Relaxed crystal structures

MgAl8O12(NO3)2 (P-3), relaxed in r2SCAN+rVV10:
{"group": "P-3", "cell": {"a": 4.811, "c": 13.932}, "sites": [["Mg", "1b", 0, 0, 0.5], ["Al", "2d", "1/3", "2/3", 0.016], ["Al", "2c", 0, 0, 0.1495], ["Al", "2d", "2/3", "1/3", 0.169], ["Al", "2d", "1/3", "2/3", 0.2465], ["O", "6g", 0.3571, 0.3344, 0.0783], ["O", "6g", 0.3242, 0.013, 0.2313], ["N", "2d", "2/3", "1/3", 0.4194], ["O", "6g", 0.4001, 0.3193, 0.4189]]}

MgAl14O18(NO3)2(OH)6 (R-3), relaxed in r2SCAN+rVV10:
{"group": "R-3", "cell": {"a": 4.791, "c": 69.809}, "sites": [["Mg", "3b", 0, 0, 0.5], ["Al", "6c", "1/3", "2/3", 0.0035], ["Al", "6c", 0, 0, 0.0273], ["Al", "6c", "2/3", "1/3", 0.0344], ["Al", "6c", "1/3", "2/3", 0.0578], ["Al", "6c", 0, 0, 0.0654], ["Al", "6c", "2/3", "1/3", 0.0906], ["Al", "6c", "1/3", "2/3", 0.0947], ["O", "18f", 0.3607, 0.3334, 0.0154], ["O", "18f", 0.3057, -0.0003, 0.0463], ["O", "18f", 0.0244, 0.6671, 0.0772], ["O", "18f", 0.3745, 0.0093, 0.1085], ["H", "18f", 0.521, 0.0292, 0.1186], ["N", "6c", 0, 0, 0.1502], ["O", "18f", 0.2474, -0.0245, 0.1502]]}

MgAl14O18(NO3)2(OH)6 (P-1), relaxed in r2SCAN+rVV10:
{"group": "P-1", "cell": {"a": 4.784, "b": 4.778, "c": 23.249, "alpha": 88.71, "beta": 99.79, "gamma": 120.12}, "sites": [["Mg", "1h", 0.5, 0.5, 0.5], ["Al", "2i", 0.3442, 0.6707, 0.0106], ["Al", "2i", 0.0862, 1.0342, 0.0837], ["Al", "2i", 0.7753, 0.3758, 0.1052], ["Al", "2i", 0.5159, 0.7389, 0.1774], ["Al", "2i", 0.2059, 1.0802, 0.1997], ["Al", "2i", 0.952, 0.4457, 0.277], ["Al", "2i", 0.6356, 0.7808, 0.2906], ["O", "2i", 0.4094, 0.3525, 0.0472], ["O", "2i", 0.7152, 0.0463, 0.0472], ["O", "2i", 1.0215, 0.6586, 0.0472], ["O", "2i", 0.4517, 1.0572, 0.1415], ["O", "2i", 0.1464, 0.3633, 0.1414], ["O", "2i", 0.8397, 0.7514, 0.1416], ["O", "2i", 0.2688, 0.7605, 0.236], ["O", "2i", 0.5774, 0.4536, 0.2363], ["O", "2i", 0.8853, 1.0723, 0.2362], ["O", "2i", 0.6899, 1.1411, 0.3282], ["O", "2i", 0.3283, 0.4773, 0.3297], ["O", "2i", 0.9954, 0.7731, 0.3302], ["H", "2i", 0.1957, 0.9807, 0.3302], ["H", "2i", 0.3332, 0.5696, 0.3664], ["H", "2i", 0.7879, 0.1994, 0.3688], ["N", "2i", 0.113, 0.8123, 0.4494], ["O", "2i", 0.3627, 0.79, 0.449], ["O", "2i", 0.1363, 0.084, 0.4498], ["O", "2i", 0.8421, 0.5624, 0.4493]]}

MgAl10N2O19 (C2/m), relaxed in r2SCAN+rVV10:
{"group": "C2/m", "cell": {"a": 9.78, "b": 5.609, "c": 11.766, "beta": 105.83}, "sites": [["Mg", "2a", 0, 0, 0], ["Al", "4i", 0.352, 0, 0.0569], ["Al", "4i", 0.4494, 0, 0.3487], ["Al", "4i", 0.8988, 0, 0.2091], ["Al", "8j", 0.1538, 0.2549, 0.2079], ["O", "4i", 0.1962, 0, 0.1078], ["O", "8j", 0.956, 0.2408, 0.1092], ["O", "4i", 0.7017, 0, 0.1062], ["O", "4i", 0.0943, 0, 0.2863], ["O", "4i", 0.6014, 0, 0.2922], ["O", "8j", 0.3436, 0.255, 0.291], ["O", "2d", 0.5, 0, 0.5], ["N", "4i", 0.202, 0, 0.447], ["O", "4i", 0.134, 0, 0.5077]]}

Zn4Al13O22(NO2)2F (P-1), relaxed in r2SCAN+rVV10:
{"group": "P-1", "cell": {"a": 5.699, "b": 5.696, "c": 16.123, "alpha": 81.14, "beta": 99.95, "gamma": 119.81}, "sites": [["Al", "1a", 0, 0, 0], ["Al", "1e", 0.5, 0.5, 0], ["Al", "1d", 0.5, 0, 0], ["Al", "2i", 0.721, 0.7962, 0.1472], ["Al", "2i", 0.4307, 0.5849, 0.2944], ["Al", "2i", 0.9465, 0.1004, 0.2945], ["Al", "2i", 0.9457, 0.5867, 0.2931], ["Al", "2i", 0.4734, 0.0651, 0.3863], ["Zn", "2i", 0.0402, 0.4716, 0.1089], ["Zn", "2i", 0.4012, 0.1192, 0.1845], ["O", "2i", 0.3559, 0.1512, 0.0616], ["O", "2i", 0.3966, 0.6682, 0.0694], ["O", "2i", 0.8392, 0.1114, 0.069], ["O", "2i", 0.8398, 0.6673, 0.0689], ["O", "2i", 0.0409, 0.9218, 0.2236], ["O", "2i", 0.6034, 0.9215, 0.225], ["O", "2i", 0.6037, 0.4841, 0.2247], ["O", "2i", 0.0845, 0.4382, 0.2323], ["O", "2i", 0.8001, 0.7474, 0.3572], ["O", "2i", 0.8024, 0.2466, 0.3567], ["O", "2i", 0.2948, 0.2447, 0.3559], ["O", "2i", 0.2921, 0.7375, 0.3538], ["F", "1f", 0.5, 0, 0.5], ["N", "2i", 0.9034, 0.7523, 0.4583], ["O", "2i", 0.7555, 0.5656, 0.4946]]}

Zn4Al12GeN2O27 (P-1), relaxed in r2SCAN+rVV10:
{"group": "P-1", "cell": {"a": 5.698, "b": 5.696, "c": 16.329, "alpha": 80.78, "beta": 100.16, "gamma": 119.87}, "sites": [["Ge", "1a", 0, 0, 0], ["Al", "1e", 0.5, 0.5, 0], ["Al", "1d", 0.5, 0, 0], ["Al", "2i", 0.7163, 0.7894, 0.1495], ["Al", "2i", 0.4303, 0.5783, 0.2954], ["Al", "2i", 0.9423, 0.0906, 0.2951], ["Al", "2i", 0.9417, 0.5791, 0.2946], ["Al", "2i", 0.4729, 0.0529, 0.3931], ["Zn", "2i", 0.0509, 0.4728, 0.1135], ["Zn", "2i", 0.399, 0.1112, 0.1918], ["O", "2i", 0.3526, 0.148, 0.0619], ["O", "2i", 0.3982, 0.6683, 0.067], ["O", "2i", 0.8422, 0.1136, 0.0673], ["O", "2i", 0.8425, 0.6666, 0.0674], ["O", "2i", 0.0345, 0.9158, 0.22], ["O", "2i", 0.5986, 0.9164, 0.2206], ["O", "2i", 0.5991, 0.479, 0.2209], ["O", "2i", 0.0808, 0.4323, 0.2313], ["O", "2i", 0.7942, 0.7369, 0.3522], ["O", "2i", 0.7943, 0.2355, 0.3522], ["O", "2i", 0.2926, 0.235, 0.3517], ["O", "2i", 0.2905, 0.7339, 0.3495], ["O", "1f", 0.5, 0, 0.5], ["N", "2i", 0.9007, 0.7655, 0.4641], ["O", "2i", 0.7624, 0.5802, 0.5006]]}

Al5O6(NO2)(OH)2 (P-1), relaxed in r2SCAN+rVV10:
{"group": "P-1", "cell": {"a": 4.811, "b": 4.808, "c": 15.896, "alpha": 84.52, "beta": 95.86, "gamma": 120.19}, "sites": [["Al", "2i", 0.3373, 0.663, 0.0158], ["Al", "2i", 0.029, 0.9773, 0.1195], ["Al", "2i", 0.7034, 0.3018, 0.1523], ["Al", "2i", 0.3949, 0.6192, 0.2624], ["Al", "2i", 0.0574, 0.9263, 0.2836], ["O", "2i", 0.3767, 0.3187, 0.0675], ["O", "2i", 0.6833, 0.0147, 0.0681], ["O", "2i", 0.9889, 0.6253, 0.0683], ["O", "2i", 0.3551, 0.9594, 0.2045], ["O", "2i", 0.051, 0.2642, 0.2051], ["O", "2i", 0.7348, 0.6488, 0.2038], ["O", "2i", 0.1113, 0.6073, 0.3375], ["O", "2i", 0.3967, 0.2701, 0.3399], ["O", "2i", 0.7345, 0.9087, 0.3372], ["H", "2i", 0.922, 0.3971, 0.3446], ["H", "2i", 0.7048, 0.8317, 0.3959], ["N", "2i", 0.4434, 0.3151, 0.4265], ["O", "2i", 0.2778, 0.0814, 0.4676]]}

Al9O12(NO2)F2 (P-1), relaxed in r2SCAN+rVV10:
{"group": "P-1", "cell": {"a": 4.763, "b": 4.773, "c": 24.871, "alpha": 92.9, "beta": 85.87, "gamma": 119.88}, "sites": [["Al", "2i", 0.3304, 0.668, 0.0098], ["Al", "2i", 0.9749, 0.0078, 0.0772], ["Al", "2i", 0.6352, 0.3438, 0.0968], ["Al", "2i", 0.2798, 0.6835, 0.1643], ["Al", "2i", 0.9405, 0.0196, 0.1839], ["Al", "2i", 0.5855, 0.3592, 0.2503], ["Al", "2i", 0.2445, 0.6951, 0.2715], ["Al", "2i", 0.8879, 0.0357, 0.3419], ["Al", "2i", 0.5467, 0.367, 0.3544], ["O", "2i", 0.3463, 0.3379, 0.0435], ["O", "2i", 0.6527, 0.0318, 0.0435], ["O", "2i", 0.9587, 0.644, 0.0435], ["O", "2i", 0.2639, 0.0137, 0.1305], ["O", "2i", 0.9574, 0.3198, 0.1306], ["O", "2i", 0.6515, 0.7076, 0.1305], ["O", "2i", -0.0436, 0.6892, 0.2175], ["O", "2i", 0.2631, 0.3838, 0.2174], ["O", "2i", 0.5684, -0.0048, 0.2175], ["O", "2i", 0.8749, 0.3634, 0.3046], ["O", "2i", 0.5686, 0.6743, 0.3049], ["O", "2i", 0.258, 0.0579, 0.3045], ["F", "2i", 0.5786, 0.0683, 0.3879], ["F", "2i", 0.1908, 0.3338, 0.3878], ["O", "2i", 0.8425, 0.7211, 0.3898], ["N", "2i", 0.9131, 0.7805, 0.4487], ["O", "2i", 0.7805, 0.5453, 0.4727]]}

MgAl8NO13F3 (P-1), relaxed in r2SCAN+rVV10:
{"group": "P-1", "cell": {"a": 4.784, "b": 4.801, "c": 23.852, "alpha": 86.9, "beta": 89.02, "gamma": 120.18}, "sites": [["Al", "2i", 0.3308, 0.6623, 0.0103], ["Al", "2i", -0.0239, -0.0337, 0.0803], ["Al", "2i", 0.6378, 0.2918, 0.101], ["Al", "2i", 0.2833, 0.5958, 0.1708], ["Al", "2i", -0.0553, -0.0796, 0.1919], ["Al", "2i", 0.5895, 0.2238, 0.263], ["Al", "2i", 0.2521, 0.5502, 0.2821], ["Al", "2i", -0.105, -0.1484, 0.3553], ["Mg", "2i", 0.5636, 0.1791, 0.3742], ["O", "2i", 0.3473, 0.3143, 0.0452], ["O", "2i", 0.6535, 0.0086, 0.0453], ["O", "2i", 0.9597, 0.6206, 0.0453], ["O", "2i", 0.2663, -0.0565, 0.1357], ["O", "2i", -0.0391, 0.2497, 0.1357], ["O", "2i", 0.6545, 0.6381, 0.1357], ["O", "2i", -0.0403, 0.5702, 0.226], ["O", "2i", 0.2705, 0.268, 0.226], ["O", "2i", 0.5728, 0.8807, 0.226], ["O", "2i", 0.8904, 0.1972, 0.3162], ["O", "2i", 0.5796, 0.5216, 0.3162], ["O", "2i", 0.2559, -0.1123, 0.3163], ["F", "2i", 0.5946, 0.8353, 0.4091], ["F", "2i", -0.1133, 0.5433, 0.4076], ["F", "2i", 0.1822, 0.1337, 0.4071], ["N", "2i", 0.1456, 0.3228, 0.4872], ["O", "2i", 0.1185, 0.8091, 0.5051]]}

Al9O12(NO2)F2 (P1), relaxed in r2SCAN+rVV10:
{"group": "P1", "cell": {"a": 4.77, "b": 4.768, "c": 24.707, "alpha": 87.03, "beta": 90.67, "gamma": 119.91}, "sites": [["Al", "1a", 0.3323, 0.6641, 0.0099], ["Al", "1a", -0.3323, -0.6632, -0.0099], ["Al", "1a", -0.0075, -0.0241, 0.0776], ["Al", "1a", 0.0075, 0.025, -0.0776], ["Al", "1a", 0.6569, 0.303, 0.0973], ["Al", "1a", -0.6569, -0.302, -0.0973], ["Al", "1a", 0.3172, 0.6147, 0.1651], ["Al", "1a", -0.3171, -0.6138, -0.1651], ["Al", "1a", -0.0183, -0.058, 0.1849], ["Al", "1a", 0.0183, 0.059, -0.1849], ["Al", "1a", 0.6421, 0.2541, 0.2516], ["Al", "1a", -0.6422, -0.2533, -0.2516], ["Al", "1a", 0.3056, 0.5803, 0.2729], ["Al", "1a", -0.3065, -0.5793, -0.2729], ["Al", "1a", -0.0347, -0.1082, 0.3437], ["Al", "1a", 0.034, 0.1108, -0.3437], ["Al", "1a", 0.6262, 0.2168, 0.3564], ["Al", "1a", -0.6351, -0.2188, -0.3563], ["O", "1a", 0.3562, 0.32, 0.0438], ["O", "1a", -0.3562, -0.3191, -0.0437], ["O", "1a", 0.6624, 0.0138, 0.0438], ["O", "1a", -0.6624, -0.0129, -0.0437], ["O", "1a", 0.9685, 0.6261, 0.0438], ["O", "1a", -0.9685, -0.6252, -0.0437], ["O", "1a", 0.2933, -0.0411, 0.1312], ["O", "1a", -0.2932, 0.0421, -0.1312], ["O", "1a", -0.013, 0.2651, 0.1313], ["O", "1a", 0.0131, -0.2641, -0.1312], ["O", "1a", 0.681, 0.6527, 0.1313], ["O", "1a", -0.6809, -0.6518, -0.1312], ["O", "1a", 0.0056, 0.5977, 0.2187], ["O", "1a", -0.006, -0.5969, -0.2186], ["O", "1a", 0.3121, 0.2921, 0.2186], ["O", "1a", -0.3121, -0.291, -0.2186], ["O", "1a", 0.6175, 0.9037, 0.2186], ["O", "1a", -0.6174, -0.9029, -0.2186], ["O", "1a", 0.9436, 0.2349, 0.3063], ["O", "1a", -0.9439, -0.2335, -0.3061], ["O", "1a", 0.6375, 0.5458, 0.3065], ["O", "1a", -0.6383, -0.5448, -0.3062], ["O", "1a", 0.3268, -0.0708, 0.3062], ["O", "1a", -0.3273, 0.0723, -0.3065], ["F", "1a", 0.6665, -0.0956, 0.39], ["F", "1a", 0.2786, 0.1705, 0.3899], ["F", "1a", 0.066, -0.5525, -0.3898], ["F", "1a", 0.3323, 0.1011, -0.3897], ["O", "1a", -0.0696, -0.4436, 0.3919], ["O", "1a", -0.2805, -0.1626, -0.392], ["N", "1a", 0.0142, -0.4094, 0.4509], ["N", "1a", -0.221, -0.2094, -0.4496], ["O", "1a", -0.1171, -0.6545, 0.4752], ["O", "1a", -0.4559, -0.3264, -0.4739]]}
